Relaxed surfaces of Nd3S2Br5 (Pnma)

Miller indices refer to the conventional cell with roughly a = 7.3 Å, b = 22.8 Å, c = 6.9 Å. A slab's termination, or an adsorbate's site, needn't be the most stable one. Unless it was free, the lattice is the bulk crystal's, which may come from another functional.

A (010) slab (20 Br, 12 Nd and 8 S atoms), relaxed in r2SCAN+rVV10:
40
Lattice="6.8323 0 0 0 7.2172 0 0 0 37.1041" pbc="T T F"
Br 1.315 2.442 7.684
Br 2.101 6.05 7.684
Nd 2.95 0.864 9.575
Nd 0.466 4.473 9.575
Br 4.494 3.444 9.674
Br 5.754 7.053 9.674
S 1.325 2.408 11.246
S 2.091 6.016 11.246
Br 4.369 1.252 12.797
Br 5.879 4.86 12.797
Nd 0.385 0.336 12.918
Nd 3.031 3.945 12.918
S 1.332 2.407 14.649
S 2.084 6.016 14.649
Br 4.458 3.451 15.82
Br 5.79 7.059 15.82
Nd 3.035 0.866 16.248
Nd 0.381 4.475 16.248
Br 1.135 2.301 18.128
Br 2.281 5.91 18.128
Br 4.551 1.308 18.976
Br 5.697 4.916 18.976
Nd 6.451 2.742 20.856
Nd 3.797 6.351 20.856
Br 1.042 0.158 21.284
Br 2.374 3.767 21.284
S 4.748 1.201 22.455
S 5.5 4.81 22.455
Nd 3.802 3.272 24.186
Nd 6.447 6.881 24.186
Br 0.953 2.357 24.307
Br 2.463 5.966 24.307
S 4.741 1.201 25.858
S 5.507 4.809 25.858
Br 1.078 0.165 27.43
Br 2.338 3.773 27.43
Nd 6.366 2.745 27.529
Nd 3.883 6.353 27.529
Br 4.732 1.167 29.42
Br 5.517 4.776 29.42
